Relaxed structures: CdS0.25Te0.75/MgSe on GaSb(001)

Each layer is strained to the substrate's lattice, and an alloy is one quasirandom cell.

Bulk CdS0.25Te0.75, strained in its (001) plane (16 Cd, 4 S and 12 Te atoms), relaxed in r2SCAN+rVV10:
32
Lattice="8.6394 0 0 0 8.6394 0 0 0 13.3782" pbc="T T T"
Cd 0.002 4.162 0.692
Cd 4.312 4.152 0.725
Cd 0.14 0.156 0.856
Cd 4.169 0.164 0.887
S 2.136 0.099 2.459
Te 6.492 0.086 2.462
Te 6.495 4.239 2.463
Te 2.139 4.259 2.472
Cd 2.15 6.652 3.939
Cd 6.478 6.482 4.101
Cd 2.018 2.027 4.159
Cd 6.64 2.16 4.326
S 0.054 2.141 5.811
Te 4.285 2.143 5.801
Te 0.043 6.494 5.808
Te 4.269 6.495 5.798
Cd 0.004 0.157 7.411
Cd 0.018 4.158 7.391
Cd 4.307 4.309 7.549
Cd 4.326 0.007 7.572
Te 2.119 0.096 9.244
Te 6.528 0.098 9.244
Te 2.117 4.21 9.25
Te 6.522 4.219 9.249
Cd 2.144 6.474 10.823
Cd 6.493 6.49 10.855
Cd 2.164 2.149 11.16
Cd 6.474 2.136 11.184
S 0.017 2.111 12.575
S 4.3 2.109 12.586
Te 0.017 6.521 12.603
Te 4.3 6.518 12.598

A superlattice of the two layers (24 Cd, 24 Mg, 6 S, 24 Se and 18 Te atoms), relaxed in r2SCAN:
96
Lattice="8.6394 0 0 0 8.6394 0 0 0 37.0831" pbc="T T T"
Cd 0.007 4.328 0.673
Cd 4.308 4.295 0.737
Cd 0.134 0.004 0.846
Cd 4.173 0.035 0.91
S 2.125 0.047 2.463
Te 6.502 0.03 2.473
Te 2.129 4.302 2.473
Te 6.505 4.281 2.455
Cd 2.145 6.648 4
Cd 2.02 2.027 4.12
Cd 6.475 6.468 4.17
Cd 6.642 2.16 4.283
S 0.053 2.139 5.791
Te 4.287 2.144 5.778
Te 0.041 6.49 5.863
Te 4.263 6.491 5.851
Cd 0.005 0.176 7.43
Cd 0.019 4.135 7.412
Cd 4.328 0.03 7.589
Cd 4.308 4.284 7.573
Te 2.122 0.103 9.266
Te 6.528 0.106 9.268
Te 2.117 4.205 9.276
Te 6.523 4.212 9.273
Cd 2.146 6.477 10.849
Cd 6.492 6.49 10.876
Cd 2.164 2.148 11.195
Cd 6.472 2.135 11.22
S 0.016 2.115 12.611
S 4.299 2.112 12.621
Te 0.016 6.523 12.632
Te 4.302 6.52 12.634
Cd -0.001 4.167 14.111
Cd 4.316 4.154 14.144
Cd 0.13 0.158 14.272
Cd 4.173 0.168 14.308
S 2.131 0.121 15.876
Te 6.492 0.1 15.89
Te 2.139 4.244 15.889
Te 6.497 4.216 15.891
Cd 2.145 6.656 17.326
Cd 6.478 6.477 17.504
Cd 2.012 2.032 17.613
Cd 6.644 2.155 17.788
Te 0.049 6.503 19.194
Te 4.261 6.503 19.187
S 0.056 2.135 19.311
Te 4.279 2.135 19.263
Mg 0.035 4.164 20.704
Mg 0.01 0.151 20.754
Mg 4.292 4.337 20.885
Mg 4.317 8.62 20.936
Se 6.53 0.018 22.244
Se 6.529 4.301 22.184
Se 2.115 0.016 22.266
Se 2.114 4.3 22.25
Mg 2.122 6.475 23.644
Mg 6.522 6.465 23.616
Mg 2.153 2.162 23.686
Mg 6.49 2.174 23.657
Se 4.329 6.475 25.003
Se 4.329 2.162 25.06
Se 8.633 2.163 25.087
Se 8.633 6.475 25.085
Mg 0 4.319 26.49
Mg 4.322 4.333 26.455
Mg 4.323 8.625 26.451
Mg 8.637 8.638 26.485
Se 2.17 4.321 27.877
Se 6.471 4.321 27.876
Se 2.17 8.637 27.88
Se 6.471 8.637 27.879
Mg 2.163 2.163 29.293
Mg 6.476 2.161 29.286
Mg 2.161 6.475 29.293
Mg 6.478 6.477 29.286
Se 4.325 2.169 30.701
Se 8.635 2.169 30.7
Se 4.325 6.47 30.693
Se 8.634 6.47 30.693
Mg 4.335 4.323 32.121
Mg 8.623 4.325 32.129
Mg 4.325 8.637 32.087
Mg 8.633 8.635 32.096
Se 2.164 4.329 33.509
Se 2.165 8.632 33.479
Se 6.474 8.633 33.503
Se 6.474 4.329 33.574
Mg 6.473 2.129 34.941
Mg 2.163 2.152 34.881
Mg 2.18 6.491 34.912
Mg 6.459 6.516 34.971
Se 0.025 2.115 36.294
Se 4.29 2.112 36.316
Se 0.026 6.535 36.301
Se 4.292 6.532 36.377
